Relaxed structures: P63/mmc AuSn(0001) on P63/mcm Nb5N6(0001)

4 cells of AuSn(0001) on 3 of Nb5N6(0001), with [2-1-10] along [1-100]; the film is strained by +3.9% and +3.9% in the plane and −2.3% along its normal. The learned potential PET-MAD placed the film on the substrate, for up to three pairs of terminations. DFT then relaxed up to 6 Å on each side of the interface, with the rest of the substrate held and the rest of the film rigid, and the same atoms of each slab alone.

The interface (20 Au, 54 N, 45 Nb and 20 Sn atoms), relaxed in r2SCAN+rVV10:
139
Lattice="0 9.0062 0 -7.7996 -4.5031 0 0 0 43.2" pbc="T T F"
Nb -7.798 1.495 7.553
Nb -2.598 1.495 7.553
Nb -5.198 5.999 7.553
N -6.043 -1.56 8.443
N -6.124 1.511 8.448
N -0.924 1.511 8.448
N -3.443 2.943 8.443
N -3.524 6.014 8.448
N -0.843 7.446 8.443
N -3.425 0.042 8.451
N -6.025 4.545 8.451
N -0.826 4.545 8.451
Nb -6.983 -3.019 9.799
Nb -4.318 -1.452 9.799
Nb -6.891 -0.041 9.799
Nb -1.691 -0.041 9.799
Nb -4.383 1.484 9.799
Nb -6.918 3.052 9.799
Nb -1.718 3.052 9.799
Nb -4.291 4.462 9.799
Nb -1.783 5.987 9.799
N -6.072 -1.538 11.113
N -3.432 0.008 11.114
N -6.091 1.524 11.112
N -0.891 1.524 11.112
N -3.472 2.965 11.113
N -6.032 4.511 11.114
N -0.832 4.511 11.114
N -3.491 6.027 11.112
N -0.872 7.468 11.113
Nb -7.796 1.497 12.391
Nb -2.596 1.497 12.391
Nb -5.199 2.998 12.385
Nb 0 2.998 12.385
Nb -5.196 6 12.391
Nb -2.6 7.502 12.385
N -6.915 -2.971 13.661
N -4.315 -1.532 13.661
N -6.969 0 13.661
N -1.77 0 13.661
N -4.315 1.532 13.661
N -6.915 2.971 13.661
N -1.715 2.971 13.661
N -4.369 4.503 13.661
N -1.715 6.035 13.661
Nb -6.043 -1.461 14.992
Nb -3.513 0 14.992
Nb -6.043 1.461 14.992
Nb -0.843 1.461 14.992
Nb -3.443 3.042 14.992
Nb -6.113 4.503 14.992
Nb -0.913 4.503 14.992
Nb -3.443 5.964 14.992
Nb -0.843 7.545 14.992
N -6.915 -2.971 16.322
N -4.315 -1.532 16.322
N -6.969 0 16.322
N -1.77 0 16.322
N -4.315 1.532 16.322
N -6.915 2.971 16.322
N -1.715 2.971 16.322
N -4.369 4.503 16.322
N -1.715 6.035 16.322
Nb -5.195 -2.993 17.629
Nb -7.794 -1.503 17.566
Nb -7.795 1.509 17.631
Nb -2.6 1.511 17.631
Nb -5.19 3 17.567
Nb -2.596 7.503 17.566
N -6.07 -1.526 18.829
N -3.442 0.007 18.822
N -6.087 1.525 18.821
N -0.887 1.524 18.828
N -3.475 2.983 18.833
N -6.038 4.515 18.827
N -0.845 4.508 18.819
N -3.493 6.028 18.833
N -0.872 7.485 18.826
Nb -1.801 5.985 20.148
Nb -6.99 -3.019 20.157
Nb -4.328 -1.446 20.166
Nb -6.897 -0.04 20.154
Nb -1.697 -0.037 20.154
Nb -4.396 1.484 20.16
Nb -6.929 3.063 20.157
Nb -1.733 3.059 20.154
Nb -4.298 4.471 20.173
N -6.162 1.515 21.437
N -6.048 -1.571 21.467
N -3.418 0.066 21.467
N -0.954 1.521 21.476
N -3.448 2.932 21.474
N -6.022 4.569 21.474
N -0.83 4.554 21.468
N -3.534 6.024 21.486
N -0.856 7.433 21.475
Nb -5.215 -2.986 22.505
Nb -2.586 1.512 22.485
Nb -0.031 5.998 22.473
Sn -2.694 -1.206 24.288
Sn -7.299 -2.926 24.573
Sn -5.868 1.779 24.606
Sn -2.491 3.981 24.642
Au -5.333 -0.997 24.892
Au -5.133 4.351 24.985
Au -2.052 1.299 25.224
Au -0.81 6.056 25.173
Au -7.783 -0.894 26.402
Au -7.627 3.937 26.374
Au -3.626 6.19 26.445
Au -4.348 1.028 26.637
Sn -6.381 -2.939 27.809
Sn -2.434 -0.69 27.763
Sn -6.759 1.537 27.778
Sn -2.563 3.756 27.828
Au -7.732 -0.666 29.186
Au -3.833 1.585 29.186
Au -7.732 3.837 29.186
Au -3.833 6.088 29.186
Sn -5.133 -0.666 30.551
Sn -1.233 1.585 30.551
Sn -5.133 3.837 30.551
Sn -1.233 6.088 30.551
Au -7.735 -0.665 31.932
Au -3.835 1.587 31.932
Au -7.735 3.838 31.932
Au -3.835 6.09 31.932
Sn -6.434 -2.913 33.282
Sn -2.534 -0.661 33.282
Sn -6.434 1.59 33.282
Sn -2.534 3.842 33.282
Au -7.732 -0.655 34.742
Au -3.832 1.597 34.742
Au -7.732 3.848 34.742
Au -3.832 6.1 34.742
Sn -5.132 -0.656 35.69
Sn -1.232 1.595 35.69
Sn -5.132 3.847 35.69
Sn -1.232 6.098 35.69

The strained slab of P63/mmc AuSn(0001) alone (20 Au and 20 Sn atoms), relaxed in r2SCAN+rVV10:
40
Lattice="0 9.0062 0 -7.7996 -4.5031 0 0 0 25.6" pbc="T T F"
Sn -6.93 -2.923 7.209
Sn -3.008 -0.67 7.214
Sn -6.716 1.671 7.216
Sn -2.84 3.954 7.22
Au -5.601 -0.671 7.989
Au -1.725 1.613 7.985
Au -5.421 3.976 7.975
Au -1.493 6.231 7.974
Au -4.302 1.628 9.106
Au -0.383 3.882 9.104
Au -4.093 6.221 9.111
Au -0.219 8.501 9.112
Sn -6.773 -2.835 10.478
Sn -2.88 -0.587 10.479
Sn -6.862 1.618 10.467
Sn -2.953 3.859 10.467
Au -4.206 1.636 11.868
Au -0.306 3.887 11.868
Au -4.206 6.139 11.868
Au -0.306 8.39 11.868
Sn -5.505 -0.616 13.232
Sn -1.606 1.636 13.232
Sn -5.505 3.887 13.232
Sn -1.606 6.139 13.232
Au -4.208 1.637 14.613
Au -0.308 3.889 14.613
Au -4.208 6.14 14.613
Au -0.308 8.392 14.613
Sn -6.807 -2.862 15.964
Sn -2.907 -0.611 15.964
Sn -6.807 1.641 15.964
Sn -2.907 3.892 15.964
Au -4.205 1.647 17.424
Au -0.305 3.899 17.424
Au -4.205 6.15 17.424
Au -0.305 8.402 17.424
Sn -5.505 -0.606 18.372
Sn -1.605 1.646 18.372
Sn -5.505 3.897 18.372
Sn -1.605 6.149 18.372

The interface (20 Au, 54 N, 45 Nb and 20 Sn atoms), relaxed in r2SCAN+rVV10:
139
Lattice="0 9.0062 0 -7.7996 -4.5031 0 0 0 43.2" pbc="T T F"
Nb -7.798 1.495 7.283
Nb -2.598 1.495 7.283
Nb -5.198 5.999 7.283
N -6.043 -1.56 8.173
N -3.425 0.042 8.18
N -6.124 1.511 8.178
N -0.924 1.511 8.178
N -3.443 2.943 8.173
N -6.025 4.545 8.18
N -0.826 4.545 8.18
N -3.524 6.014 8.178
N -0.843 7.446 8.173
Nb -6.983 -3.019 9.528
Nb -4.318 -1.452 9.529
Nb -6.891 -0.041 9.528
Nb -1.691 -0.041 9.528
Nb -4.383 1.484 9.528
Nb -6.918 3.052 9.529
Nb -1.718 3.052 9.529
Nb -4.291 4.462 9.528
Nb -1.783 5.987 9.528
N -6.072 -1.538 10.842
N -3.432 0.008 10.844
N -6.091 1.524 10.841
N -0.891 1.524 10.841
N -3.472 2.965 10.842
N -6.032 4.511 10.844
N -0.832 4.511 10.844
N -3.491 6.027 10.841
N -0.872 7.468 10.842
Nb -7.796 1.497 12.12
Nb -2.596 1.497 12.12
Nb -5.199 2.998 12.115
Nb 0 2.998 12.115
Nb -5.196 6 12.12
Nb -2.6 7.502 12.115
N -6.915 -2.971 13.391
N -4.315 -1.532 13.391
N -6.969 0 13.391
N -1.77 0 13.391
N -4.315 1.532 13.391
N -6.915 2.971 13.391
N -1.715 2.971 13.391
N -4.369 4.503 13.391
N -1.715 6.035 13.391
Nb -6.043 -1.461 14.721
Nb -3.513 0 14.721
Nb -6.043 1.461 14.721
Nb -0.843 1.461 14.721
Nb -3.443 3.042 14.721
Nb -6.113 4.503 14.721
Nb -0.913 4.503 14.721
Nb -3.443 5.964 14.721
Nb -0.843 7.545 14.721
N -6.915 -2.971 16.051
N -4.315 -1.532 16.051
N -6.969 0 16.051
N -1.77 0 16.051
N -4.315 1.532 16.051
N -6.915 2.971 16.051
N -1.715 2.971 16.051
N -4.369 4.503 16.051
N -1.715 6.035 16.051
Nb -7.789 -1.506 17.302
Nb -5.191 2.998 17.299
Nb -2.591 7.5 17.296
Nb -5.201 -2.992 17.364
Nb -7.797 1.508 17.362
Nb -2.601 1.511 17.364
N -3.44 0.003 18.549
N -6.043 4.507 18.549
N -6.074 -1.521 18.559
N -6.091 1.525 18.56
N -0.888 1.523 18.554
N -3.467 2.983 18.558
N -0.839 4.51 18.552
N -3.484 6.027 18.553
N -0.867 7.483 18.559
Nb -6.996 -3.023 19.889
Nb -4.33 -1.444 19.88
Nb -6.896 -0.033 19.898
Nb -1.694 -0.042 19.892
Nb -4.397 1.48 19.878
Nb -6.927 3.051 19.901
Nb -1.727 3.06 19.893
Nb -4.295 4.463 19.878
Nb -1.784 5.984 19.882
N -6.046 -1.577 21.193
N -3.43 0.049 21.206
N -6.128 1.512 21.213
N -0.964 1.513 21.178
N -3.459 2.932 21.205
N -6.018 4.554 21.19
N -0.821 4.559 21.194
N -3.542 6.016 21.189
N -0.848 7.427 21.198
Nb -2.64 1.496 22.22
Nb -5.171 6 22.211
Nb -0.024 6 22.246
Sn -5.484 -0.42 23.998
Sn -5.323 3.374 23.992
Sn -2.213 6.046 24.112
Sn -0.714 1.41 24.401
Au -0.271 4.188 24.822
Au -3.581 1.403 24.892
Au -4.743 5.994 24.95
Au -0.082 7.691 24.855
Sn -2.698 -0.924 26.414
Sn -2.673 3.718 26.387
Sn -6.493 1.373 26.582
Sn -6.767 -3.144 26.752
Au -3.925 1.429 27.706
Au -0.11 3.71 27.702
Au -3.993 5.893 27.685
Au -0.143 8.064 27.712
Sn -5.321 -0.859 29.103
Sn -1.421 1.393 29.103
Sn -5.321 3.644 29.103
Sn -1.421 5.896 29.103
Au -4.021 1.393 30.468
Au -0.121 3.644 30.468
Au -4.021 5.896 30.468
Au -0.121 8.147 30.468
Sn -6.613 -3.104 31.895
Sn -2.713 -0.852 31.895
Sn -6.613 1.399 31.895
Sn -2.713 3.651 31.895
Au -4.009 1.405 33.191
Au -0.109 3.657 33.191
Au -4.009 5.908 33.191
Au -0.109 8.16 33.191
Sn -5.324 -0.866 34.847
Sn -1.424 1.386 34.847
Sn -5.324 3.637 34.847
Sn -1.424 5.889 34.847
Au -4.027 1.38 35.913
Au -0.127 3.631 35.913
Au -4.027 5.883 35.913
Au -0.127 8.134 35.913

The strained slab of P63/mmc AuSn(0001) alone (20 Au and 20 Sn atoms), relaxed in r2SCAN+rVV10:
40
Lattice="0 9.0062 0 -7.7996 -4.5031 0 0 0 25.6" pbc="T T F"
Sn -5.367 -0.891 6.832
Sn -1.467 1.36 6.83
Sn -5.367 3.612 6.832
Sn -1.467 5.864 6.834
Au -4.067 1.36 7.807
Au -0.168 3.611 7.807
Au -4.068 5.863 7.806
Au -0.168 8.115 7.807
Sn -6.651 -3.131 9.183
Sn -2.751 -0.878 9.185
Sn -6.651 1.372 9.185
Sn -2.751 3.623 9.184
Au -4 1.422 10.606
Au -0.101 3.673 10.606
Au -4 5.925 10.606
Au -0.1 8.177 10.606
Sn -5.317 -0.864 11.966
Sn -1.417 1.387 11.966
Sn -5.317 3.639 11.966
Sn -1.417 5.89 11.966
Au -4.017 1.387 13.331
Au -0.117 3.639 13.331
Au -4.017 5.89 13.331
Au -0.117 8.142 13.331
Sn -6.609 -3.109 14.759
Sn -2.71 -0.858 14.759
Sn -6.609 1.394 14.759
Sn -2.71 3.646 14.759
Au -4.006 1.4 16.053
Au -0.106 3.651 16.053
Au -4.006 5.903 16.053
Au -0.106 8.154 16.053
Sn -5.32 -0.871 17.71
Sn -1.421 1.381 17.71
Sn -5.32 3.632 17.71
Sn -1.421 5.884 17.71
Au -4.024 1.374 18.776
Au -0.124 3.626 18.776
Au -4.024 5.877 18.776
Au -0.124 8.129 18.776
